Relaxed structures from a DFT study of atomic Ni adsorbed on Al/Ni-terminated NiAl(110) precovered with 12.8 Al per nm²

They can include metastable forms and reference structures, such as a clean host or a free molecule. Learned potentials proposed many of the starting structures, and made any amorphous part.

A slab (Al44Ni33), relaxed in rev-vdW-DF2 with the first 32 atoms held:
77
Lattice="9.9787 0 0 -3.3262 9.408 0 0 0 22.5" pbc="T T F"
Ni 0 0 6
Al 2.495 0 6
Ni 4.989 0 6
Al 7.484 0 6
Al -0.832 2.352 6
Ni 1.663 2.352 6
Al 4.158 2.352 6
Ni 6.652 2.352 6
Ni -1.663 4.704 6
Al 0.832 4.704 6
Ni 3.326 4.704 6
Al 5.821 4.704 6
Al -2.495 7.056 6
Ni 0 7.056 6
Al 2.495 7.056 6
Ni 4.989 7.056 6
Al 0.832 1.176 8.037
Ni 3.326 1.176 8.037
Al 5.821 1.176 8.037
Ni 8.316 1.176 8.037
Ni 0 3.528 8.037
Al 2.495 3.528 8.037
Ni 4.989 3.528 8.037
Al 7.484 3.528 8.037
Al -0.832 5.88 8.037
Ni 1.663 5.88 8.037
Al 4.158 5.88 8.037
Ni 6.653 5.88 8.037
Ni -1.663 8.232 8.037
Al 0.832 8.232 8.037
Ni 3.326 8.232 8.037
Al 5.821 8.232 8.037
Ni 0 0 10.066
Ni 4.984 0.005 10.068
Al 7.492 0.015 10.064
Al 9.142 2.344 10.059
Ni 1.663 2.352 10.071
Al 4.162 2.359 10.058
Ni 6.652 2.352 10.071
Ni -1.658 4.699 10.067
Al 0.836 4.71 10.055
Ni 3.326 4.705 10.065
Al 5.813 4.689 10.062
Al 2.483 7.045 10.06
Al -2.483 7.068 10.062
Ni 0 7.056 10.07
Ni 4.989 7.056 10.065
Al -0.836 9.402 10.057
Ni 6.655 5.879 12.04
Ni 3.321 8.23 12.04
Al 0.829 1.175 12.113
Ni 3.32 1.18 12.068
Al 5.818 1.173 12.122
Ni 8.33 1.203 12.121
Ni 0.008 3.527 12.068
Al 2.498 3.531 12.113
Ni 4.976 3.501 12.114
Al 7.489 3.531 12.122
Al -0.833 5.877 12.123
Ni 1.643 5.859 12.104
Al 4.154 5.873 12.098
Al 0.831 8.236 12.123
Al 5.823 8.238 12.098
Ni -1.643 8.254 12.111
Al 5.946 4.748 14.097
Al 7.482 6.931 14.095
Al 2.492 7.173 14.094
Al 4.027 9.356 14.098
Al 2.52 0.111 14.161
Al 4.064 2.285 14.161
Al -0.731 2.425 14.163
Al 0.81 4.602 14.159
Ni 4.987 7.053 14.161
Al 3.404 4.796 14.716
Al 6.575 9.316 14.702
Al 6.658 2.349 14.786
Al -0.004 7.061 14.797

A slab (Al44Ni33), relaxed in rev-vdW-DF2 with the first 32 atoms held:
77
Lattice="9.9787 0 0 -3.3262 9.408 0 0 0 22.5" pbc="T T F"
Ni 0 0 6
Al 2.495 0 6
Ni 4.989 0 6
Al 7.484 0 6
Al -0.832 2.352 6
Ni 1.663 2.352 6
Al 4.158 2.352 6
Ni 6.652 2.352 6
Ni -1.663 4.704 6
Al 0.832 4.704 6
Ni 3.326 4.704 6
Al 5.821 4.704 6
Al -2.495 7.056 6
Ni 0 7.056 6
Al 2.495 7.056 6
Ni 4.989 7.056 6
Al 0.832 1.176 8.037
Ni 3.326 1.176 8.037
Al 5.821 1.176 8.037
Ni 8.316 1.176 8.037
Ni 0 3.528 8.037
Al 2.495 3.528 8.037
Ni 4.989 3.528 8.037
Al 7.484 3.528 8.037
Al -0.832 5.88 8.037
Ni 1.663 5.88 8.037
Al 4.158 5.88 8.037
Ni 6.653 5.88 8.037
Ni -1.663 8.232 8.037
Al 0.832 8.232 8.037
Ni 3.326 8.232 8.037
Al 5.821 8.232 8.037
Al 7.495 0.012 10.049
Al 9.139 2.338 10.049
Al 0.838 4.716 10.041
Al 2.485 7.045 10.041
Al -2.493 7.059 10.046
Al -0.834 9.406 10.046
Ni 4.992 0.014 10.071
Ni 1.676 2.358 10.071
Al 4.174 2.374 10.088
Ni 6.652 2.353 10.085
Ni 3.328 4.703 10.082
Al 5.806 4.681 10.089
Ni 8.303 4.697 10.071
Ni 4.988 7.042 10.071
Ni -0.006 7.06 10.063
Ni -3.321 9.404 10.064
Ni 0.006 3.535 12.006
Ni 3.321 8.224 12.006
Al 0.827 1.183 12.115
Ni 3.31 1.153 12.059
Al 5.819 1.17 12.13
Ni 8.333 1.164 12.083
Al 2.496 3.524 12.131
Al 7.489 3.532 12.129
Al -0.829 5.878 12.117
Ni 1.645 5.893 12.054
Al 4.162 5.88 12.132
Ni 6.669 5.903 12.059
Ni -1.664 8.232 12.051
Al 0.834 8.23 12.117
Al 5.813 8.234 12.115
Ni 4.99 3.528 12.254
Al 2.494 0.015 14.116
Al -0.751 2.498 14.101
Al 0.779 4.597 14.094
Al 2.578 7.141 14.094
Al 7.469 7.052 14.116
Al 4.048 9.283 14.101
Al 4.011 2.122 14.176
Al 5.989 4.919 14.176
Al 6.669 2.339 14.639
Al 3.34 4.695 14.646
Al 9.898 0.058 14.709
Al 0.052 7.019 14.726
Ni 5.005 3.517 15.739
